Relaxed structures: P-4m2 AlGaAs2(100) [zincblende (110)] on I-42d CuGaSe2(110)

2 cells of AlGaAs2(100) on 1 of CuGaSe2(110), with [01-1] along [1-11]; the film is strained by −1.0% and −2.7% in the plane and +1.4% along its normal. The learned potential PET-MAD placed the film on the substrate, for up to three pairs of terminations. DFT then relaxed up to 6 Å on each side of the interface, with the rest of the substrate held and the rest of the film rigid, and the same atoms of each slab alone.

The interface (12 Al, 24 As, 12 Cu, 24 Ga and 24 Se atoms), relaxed in r2SCAN+rVV10:
96
Lattice="6.7912 0 0 -2.1829 6.4309 0 0 0 60.48" pbc="T T F"
Se 3.39 2.473 6.935
Se -1.146 5.7 7.277
Ga 3.076 0.388 7.855
Cu 5.298 3.41 7.88
Cu 2.5 3.028 9.077
Ga 6.724 0.004 9.274
Se 0.098 2.423 9.289
Se 2.306 5.522 9.285
Se 3.437 2.401 11.22
Ga -1.067 3.226 11.245
Cu 1.205 6.423 11.23
Se -1.071 5.647 11.265
Cu 0 0 13.223
Se 0.021 2.399 13.239
Ga 2.304 3.215 13.223
Se 2.343 5.639 13.208
Ga 3.396 0 15.201
Se 3.435 2.424 15.217
Cu -1.091 3.215 15.201
Se -1.07 5.615 15.186
Ga 0 0 17.179
Se 0.039 2.424 17.164
Cu 2.304 3.215 17.179
Se 2.326 5.615 17.194
Se 3.417 2.399 19.142
Cu 3.396 0 19.157
Ga -1.091 3.215 19.157
Se -1.052 5.639 19.172
Cu 0 0 21.135
Ga 2.304 3.215 21.135
Se 2.343 5.639 21.12
Se 0.021 2.399 21.15
Ga 3.396 0 23.113
Se 3.435 2.424 23.128
Cu -1.091 3.215 23.113
Se -1.07 5.615 23.098
Se 0.038 2.426 25.082
Cu 2.304 3.217 25.09
Se 2.321 5.613 25.099
Ga 4.6 6.429 25.081
Ga 5.668 3.24 27.047
Se 3.405 2.394 27.054
Se -1.06 5.653 27.069
Cu 1.202 6.43 27.05
Se 0.081 2.354 29.013
Se 2.341 5.634 28.995
Ga 2.416 3.237 29.113
Cu 4.622 6.358 29.084
As 3.531 2.317 31.048
As -1.023 5.605 30.97
Al -0.995 3.222 31.077
Al 1.26 6.304 31.055
As 0.125 2.316 33.041
Ga -2.032 6.311 33.042
Ga 2.406 3.143 33.076
As 2.445 5.565 33.051
As 3.532 2.329 35.081
Al -0.969 3.125 35.074
As -0.956 5.545 35.091
Al 1.33 6.335 35.078
As 0.129 2.338 37.107
Ga 2.425 3.124 37.108
As 2.434 5.554 37.107
Ga -2.062 6.339 37.108
As 3.532 2.314 39.132
Al -0.978 3.113 39.131
As -0.955 5.529 39.132
Al 1.326 6.329 39.131
As 0.129 2.338 41.156
Ga 2.425 3.124 41.157
As 2.434 5.554 41.156
Ga -2.062 6.339 41.157
As 3.532 2.314 43.182
Al -0.978 3.113 43.181
As -0.955 5.529 43.182
Al 1.326 6.329 43.181
As 0.129 2.338 45.206
Ga 2.425 3.124 45.207
As 2.434 5.554 45.206
Ga -2.062 6.339 45.207
As 3.532 2.314 47.231
Al -0.978 3.113 47.231
As -0.955 5.529 47.231
Al 1.326 6.329 47.231
Ga 2.404 3.128 49.227
Ga -2.083 6.343 49.227
As 0.1 2.345 49.281
As 2.404 5.561 49.281
As 3.535 2.318 51.243
As -0.952 5.533 51.243
Al -0.964 3.109 51.384
Al 1.34 6.325 51.384
Ga 6.556 0.15 52.841
Ga 2.069 3.366 52.841
As -0.025 2.434 53.557
As 2.279 5.65 53.557

The strained slab of P-4m2 AlGaAs2(100) [zincblende (110)] alone (12 Al, 24 As and 12 Ga atoms), relaxed in r2SCAN+rVV10:
48
Lattice="6.7912 0 0 -2.1829 6.4309 0 0 0 35.84" pbc="T T F"
As 3.357 2.455 6.52
As -1.131 5.671 6.52
Al 3.165 0.159 7.198
Al 5.469 3.375 7.198
Ga 2.436 3.116 8.715
Ga -2.051 6.331 8.715
As 0.128 2.336 8.821
As 2.432 5.552 8.821
As 3.506 2.346 10.81
As -0.981 5.562 10.81
Al -0.987 3.133 10.85
Al 1.317 6.348 10.85
As 0.123 2.341 12.86
Ga 2.419 3.127 12.86
As 2.428 5.556 12.86
Ga -2.068 6.342 12.86
As 3.526 2.317 14.885
Al -0.984 3.116 14.884
As -0.961 5.532 14.885
Al 1.32 6.331 14.884
As 0.123 2.341 16.909
Ga 2.419 3.127 16.91
As 2.428 5.556 16.909
Ga -2.068 6.342 16.91
As 3.526 2.317 18.934
Al -0.984 3.116 18.934
As -0.961 5.532 18.934
Al 1.32 6.331 18.934
As 0.123 2.341 20.959
Ga 2.419 3.127 20.96
As 2.428 5.556 20.959
Ga -2.068 6.342 20.96
As 3.526 2.317 22.984
Al -0.984 3.116 22.984
As -0.961 5.532 22.984
Al 1.32 6.331 22.984
As 0.094 2.348 25.034
Ga 2.398 3.13 24.98
As 2.398 5.564 25.034
Ga -2.089 6.346 24.98
As 3.529 2.321 26.996
As -0.958 5.536 26.996
Al -0.97 3.112 27.137
Al 1.334 6.327 27.137
Ga 6.551 0.153 28.594
Ga 2.063 3.368 28.594
As -0.031 2.437 29.311
As 2.273 5.652 29.311

The interface (12 Al, 24 As, 12 Cu, 24 Ga and 24 Se atoms), relaxed in r2SCAN+rVV10:
96
Lattice="6.7912 0 0 -2.1829 6.4309 0 0 0 60.48" pbc="T T F"
Se 3.39 2.473 6.928
Se -1.146 5.7 7.27
Ga 3.076 0.388 7.848
Cu 5.298 3.41 7.874
Cu 2.5 3.028 9.07
Ga 6.724 0.004 9.267
Se 0.098 2.423 9.283
Se 2.306 5.522 9.278
Se 3.437 2.401 11.214
Ga -1.067 3.226 11.238
Cu 1.205 6.423 11.223
Se -1.071 5.647 11.258
Cu 0 0 13.217
Se 0.021 2.399 13.232
Ga 2.304 3.215 13.217
Se 2.343 5.639 13.201
Ga 3.396 0 15.195
Se 3.435 2.424 15.21
Cu -1.091 3.215 15.195
Se -1.07 5.615 15.179
Ga 0 0 17.172
Se 0.039 2.424 17.157
Cu 2.304 3.215 17.172
Se 2.326 5.615 17.188
Se 3.417 2.399 19.135
Cu 3.396 0 19.15
Ga -1.091 3.215 19.15
Se -1.052 5.639 19.166
Cu 0 0 21.128
Se 0.021 2.399 21.143
Ga 2.304 3.215 21.128
Se 2.343 5.639 21.113
Ga 3.396 0 23.106
Se 3.435 2.424 23.121
Cu -1.091 3.215 23.106
Se -1.07 5.615 23.091
Se 0.033 2.422 25.079
Cu 2.299 3.213 25.082
Se 2.317 5.609 25.095
Ga 4.596 6.425 25.072
Se 3.398 2.385 27.046
Ga 5.663 3.228 27.049
Se -1.061 5.643 27.056
Cu 1.203 6.418 27.058
Se 0.064 2.347 29.019
Se 2.333 5.627 29.002
Cu 4.603 6.361 29.048
Ga 2.389 3.231 29.091
As -1.067 5.617 30.948
As 3.502 2.308 31.034
Ga -1.036 3.237 31.111
Ga 1.223 6.294 31.083
Al -2.063 6.31 33.034
As 0.11 2.309 33.053
Al 2.39 3.126 33.064
As 2.427 5.544 33.064
As 3.5 2.324 35.081
Ga -0.997 3.12 35.081
As -0.99 5.544 35.086
Ga 1.304 6.327 35.085
As 0.111 2.317 37.106
Al 2.392 3.116 37.106
As 2.415 5.532 37.106
Al -2.095 6.332 37.106
As 3.5 2.341 39.131
Ga -0.996 3.127 39.132
As -0.987 5.557 39.131
Ga 1.308 6.342 39.132
As 0.111 2.317 41.156
Al 2.392 3.116 41.156
As 2.415 5.532 41.156
Al -2.095 6.332 41.156
As 3.5 2.341 43.181
Ga -0.996 3.127 43.181
As -0.987 5.557 43.181
Ga 1.308 6.342 43.181
As 0.111 2.317 45.206
Al 2.392 3.116 45.205
As 2.415 5.532 45.206
Al -2.095 6.332 45.205
As 3.5 2.341 47.23
Ga -0.996 3.127 47.231
As -0.987 5.557 47.23
Ga 1.308 6.342 47.231
Al 2.389 3.134 49.237
Al -2.098 6.349 49.237
As 0.098 2.343 49.273
As 2.402 5.558 49.273
As 3.504 2.338 51.259
As -0.983 5.553 51.259
Ga -0.98 3.118 51.369
Ga 1.324 6.334 51.369
Al 6.538 0.158 52.882
Al 2.051 3.373 52.882
As -0.06 2.454 53.561
As 2.244 5.669 53.561

The strained slab of P-4m2 AlGaAs2(100) [zincblende (110)] alone (12 Al, 24 As and 12 Ga atoms), relaxed in r2SCAN+rVV10:
48
Lattice="6.7912 0 0 -2.1829 6.4309 0 0 0 35.84" pbc="T T F"
As 3.335 2.437 6.531
As -1.15 5.651 6.531
Ga 3.127 0.153 7.246
Ga 5.431 3.366 7.247
Al 2.397 3.111 8.704
Al -2.089 6.326 8.703
As 0.107 2.319 8.844
As 2.41 5.535 8.843
As 3.464 2.345 10.804
As -1.023 5.56 10.804
Ga -1.023 3.127 10.858
Ga 1.281 6.343 10.858
As 0.104 2.315 12.854
Al 2.385 3.114 12.854
As 2.408 5.53 12.854
Al -2.102 6.33 12.854
As 3.492 2.339 14.879
Ga -1.004 3.125 14.88
As -0.995 5.555 14.879
Ga 1.3 6.34 14.88
As 0.104 2.315 16.904
Al 2.385 3.114 16.904
As 2.408 5.53 16.904
Al -2.102 6.33 16.904
As 3.492 2.339 18.929
Ga -1.004 3.125 18.929
As -0.995 5.555 18.929
Ga 1.3 6.34 18.929
As 0.104 2.315 20.954
Al 2.385 3.114 20.953
As 2.408 5.53 20.954
Al -2.102 6.33 20.953
As 3.492 2.339 22.978
Ga -1.004 3.125 22.979
As -0.995 5.555 22.978
Ga 1.3 6.34 22.979
As 0.09 2.341 25.021
Al 2.382 3.131 24.985
As 2.394 5.556 25.021
Al -2.106 6.347 24.985
As 3.497 2.336 27.007
As -0.99 5.551 27.007
Ga -0.988 3.116 27.117
Ga 1.316 6.332 27.117
Al 6.53 0.156 28.63
Al 2.043 3.372 28.63
As -0.068 2.452 29.309
As 2.236 5.667 29.309
